Relaxed crystal structures

Co5Al4Si6 (R-3m), relaxed in r2SCAN:
{"group": "R-3m", "cell": {"a": 3.834, "c": 47.071}, "sites": [["Co", "3a", 0, 0, 0], ["Co", "6c", 0, 0, 0.1984], ["Co", "6c", 0, 0, 0.3993], ["Al", "6c", 0, 0, 0.05], ["Al", "6c", 0, 0, 0.4494], ["Si", "6c", 0, 0, 0.1499], ["Si", "6c", 0, 0, 0.2496], ["Si", "6c", 0, 0, 0.3493]]}

Co7Si18 (R-3m), relaxed in r2SCAN:
{"group": "R-3m", "cell": {"a": 3.763, "c": 82.684}, "sites": [["Co", "3a", 0, 0, 0], ["Co", "6c", 0, 0, 0.2963], ["Co", "6c", 0, 0, 0.4079], ["Co", "6c", 0, 0, 0.113], ["Si", "6c", 0, 0, 0.3241], ["Si", "6c", 0, 0, 0.0278], ["Si", "6c", 0, 0, 0.3799], ["Si", "6c", 0, 0, 0.2686], ["Si", "6c", 0, 0, 0.0835], ["Si", "6c", 0, 0, 0.4351], ["Si", "6c", 0, 0, 0.2153], ["Si", "6c", 0, 0, 0.1412], ["Si", "6c", 0, 0, 0.4859]]}

Co3Ni4Al4Si14 (R-3m), relaxed in r2SCAN:
{"group": "R-3m", "cell": {"a": 3.823, "c": 83.644}, "sites": [["Co", "3a", 0, 0, 0], ["Ni", "6c", 0, 0, 0.2953], ["Ni", "6c", 0, 0, 0.4098], ["Co", "6c", 0, 0, 0.1138], ["Si", "6c", 0, 0, 0.3243], ["Al", "6c", 0, 0, 0.0281], ["Si", "6c", 0, 0, 0.3809], ["Al", "6c", 0, 0, 0.2673], ["Si", "6c", 0, 0, 0.0851], ["Si", "6c", 0, 0, 0.4367], ["Si", "6c", 0, 0, 0.2145], ["Si", "6c", 0, 0, 0.1419], ["Si", "6c", 0, 0, 0.486]]}

Co7Ge2Si16 (R-3m), relaxed in r2SCAN:
{"group": "R-3m", "cell": {"a": 3.773, "c": 83.048}, "sites": [["Co", "3a", 0, 0, 0], ["Co", "6c", 0, 0, 0.2965], ["Co", "6c", 0, 0, 0.4074], ["Co", "6c", 0, 0, 0.1122], ["Si", "6c", 0, 0, 0.3242], ["Si", "6c", 0, 0, 0.0277], ["Si", "6c", 0, 0, 0.3795], ["Si", "6c", 0, 0, 0.269], ["Si", "6c", 0, 0, 0.0829], ["Si", "6c", 0, 0, 0.4344], ["Si", "6c", 0, 0, 0.2159], ["Si", "6c", 0, 0, 0.1399], ["Ge", "6c", 0, 0, 0.4854]]}

Co7GeSi17 (P21/m), relaxed in r2SCAN:
{"group": "P2_1/m", "cell": {"a": 6.527, "b": 3.769, "c": 27.703, "beta": 94.5}, "sites": [["Co", "2e", 0.25, 0.25, 0], ["Co", "2e", 0.5473, 0.25, 0.8892], ["Co", "2e", 0.9527, 0.25, 0.1108], ["Co", "2e", 0.6567, 0.25, 0.2229], ["Co", "2e", 0.8433, 0.25, 0.7771], ["Co", "2e", 0.362, 0.25, 0.3378], ["Co", "2e", 0.1384, 0.25, 0.6622], ["Si", "2e", 0.5741, 0.25, 0.9725], ["Si", "2e", 0.9259, 0.25, 0.0275], ["Si", "2e", 0.2769, 0.25, 0.0835], ["Si", "2e", 0.2231, 0.25, 0.9165], ["Si", "2e", 0.6288, 0.25, 0.139], ["Si", "2e", 0.8712, 0.25, 0.861], ["Si", "2e", 0.5197, 0.25, 0.8064], ["Si", "2e", 0.9803, 0.25, 0.1936], ["Si", "2e", 0.3321, 0.25, 0.2493], ["Si", "2e", 0.1678, 0.25, 0.7507], ["Si", "2e", 0.684, 0.25, 0.3041], ["Si", "2e", 0.8162, 0.25, 0.6959], ["Si", "2e", 0.4666, 0.25, 0.647], ["Si", "2e", 0.0336, 0.25, 0.3533], ["Si", "2e", 0.3872, 0.25, 0.4218], ["Si", "2e", 0.1064, 0.25, 0.5785], ["Ge", "2e", 0.736, 0.25, 0.458], ["Si", "2e", 0.7649, 0.25, 0.544]]}

Co7Si18 (C2/m), relaxed in r2SCAN:
{"group": "C2/m", "cell": {"a": 11.764, "b": 5.252, "c": 11.165, "beta": 108.32}, "sites": [["Co", "2a", 0, 0, 0], ["Co", "4i", 0.3332, 0, 0.1112], ["Co", "4i", 0.0026, 0, 0.3306], ["Co", "4i", 0.3297, 0, 0.4397], ["Si", "8j", 0.667, 0.2439, 0.0591], ["Si", "8j", 0.0046, 0.2594, 0.1676], ["Si", "8j", 0.331, 0.259, 0.2763], ["Si", "8j", 0.6662, 0.2387, 0.3858], ["Si", "4h", 0, 0.2495, 0.5]]}
